Relaxed surfaces of Ba2InHg5 (Pmmn)

Miller indices refer to the conventional cell with roughly a = 5.4 Å, b = 7.6 Å, c = 11.5 Å. A slab's termination, or an adsorbate's site, needn't be the most stable one. Unless it was free, the lattice is the bulk crystal's, which may come from another functional.

A (001) slab with O added as an adsorbate (4 Ba, 10 Hg, 2 In and 1 O atoms), relaxed in RPBE with the first 11 atoms held:
17
Lattice="5.5436 0 0 0 7.6865 0 0 0 26.3331" pbc="T T F"
Hg 4.158 3.87 6.586
Hg 4.158 7.659 6.586
Hg 1.386 5.765 7.341
Ba 1.386 1.922 7.915
Ba 4.158 5.765 9.776
In 4.158 1.922 10.49
Hg 1.386 0.068 10.841
Hg 1.386 3.775 10.841
Hg 4.158 3.911 12.992
Hg 4.158 7.619 12.992
In 1.386 5.765 13.343
Ba 1.381 2.269 14.376
O 1.655 4.557 15.281
Ba 3.815 5.329 16.048
Hg 4.076 1.503 16.768
Hg 1.249 0.03 17.777
Hg 3.963 4.068 19.955

A (001) slab with O added as an adsorbate (4 Ba, 10 Hg, 2 In and 1 O atoms), relaxed in RPBE with the first 11 atoms held:
17
Lattice="5.5436 0 0 0 7.6865 0 0 0 26.3331" pbc="T T F"
Hg 4.158 3.87 6.586
Hg 4.158 7.659 6.586
Hg 1.386 5.765 7.341
Ba 1.386 1.922 7.915
Ba 4.158 5.765 9.776
In 4.158 1.922 10.49
Hg 1.386 0.068 10.841
Hg 1.386 3.775 10.841
Hg 4.158 3.911 12.992
Hg 4.158 7.619 12.992
In 1.386 5.765 13.343
Ba 1.484 1.839 14.451
O 2.577 0.753 16.206
Ba 3.671 6.454 16.232
Hg 3.653 2.865 17.529
Hg 0.903 5.022 18.819
Hg 5.448 0.953 20.997

A (001) slab with O added as an adsorbate (4 Ba, 10 Hg, 2 In and 1 O atoms), relaxed in RPBE with the first 11 atoms held:
17
Lattice="5.5436 0 0 0 7.6865 0 0 0 26.3331" pbc="T T F"
Hg 4.158 3.87 6.586
Hg 4.158 7.659 6.586
Hg 1.386 5.765 7.341
Ba 1.386 1.922 7.915
Ba 4.158 5.765 9.776
In 4.158 1.922 10.49
Hg 1.386 0.068 10.841
Hg 1.386 3.775 10.841
Hg 4.158 3.911 12.992
Hg 4.158 7.619 12.992
In 1.386 5.765 13.343
Ba 1.386 1.922 14.104
O 1.386 5.765 15.471
Ba 4.158 5.765 15.974
Hg 4.158 1.922 16.632
Hg 1.386 0.037 18.419
Hg 1.386 3.806 18.419

A (001) slab (4 Ba, 10 Hg and 2 In atoms), relaxed in RPBE with the first 11 atoms held:
16
Lattice="5.5436 0 0 0 7.6865 0 0 0 26.3331" pbc="T T F"
Hg 4.158 3.87 6.586
Hg 4.158 7.659 6.586
Hg 1.386 5.765 7.341
Ba 1.386 1.922 7.915
Ba 4.158 5.765 9.776
In 4.158 1.922 10.49
Hg 1.386 0.068 10.841
Hg 1.386 3.775 10.841
Hg 4.158 3.911 12.992
Hg 4.158 7.619 12.992
In 1.386 5.765 13.343
Ba 1.386 1.922 14.04
Ba 4.158 5.765 15.93
Hg 4.158 1.922 16.435
Hg 1.386 0.028 17.248
Hg 1.386 3.816 17.248

A (001) slab with CO added as an adsorbate (4 Ba, 1 C, 10 Hg, 2 In and 1 O atoms), relaxed in RPBE with the first 11 atoms held:
18
Lattice="5.5436 0 0 0 7.6865 0 0 0 26.3331" pbc="T T F"
Hg 4.158 3.87 6.586
Hg 4.158 7.659 6.586
Hg 1.386 5.765 7.341
Ba 1.386 1.922 7.915
Ba 4.158 5.765 9.776
In 4.158 1.922 10.49
Hg 1.386 0.068 10.841
Hg 1.386 3.775 10.841
Hg 4.158 3.911 12.992
Hg 4.158 7.619 12.992
In 1.386 5.765 13.343
Ba 1.386 1.922 14.038
Ba 4.158 5.765 15.986
Hg 4.158 1.921 16.415
Hg 1.386 0.047 17.258
Hg 1.386 3.796 17.262
C 4.158 5.772 19.002
O 4.158 5.774 20.151
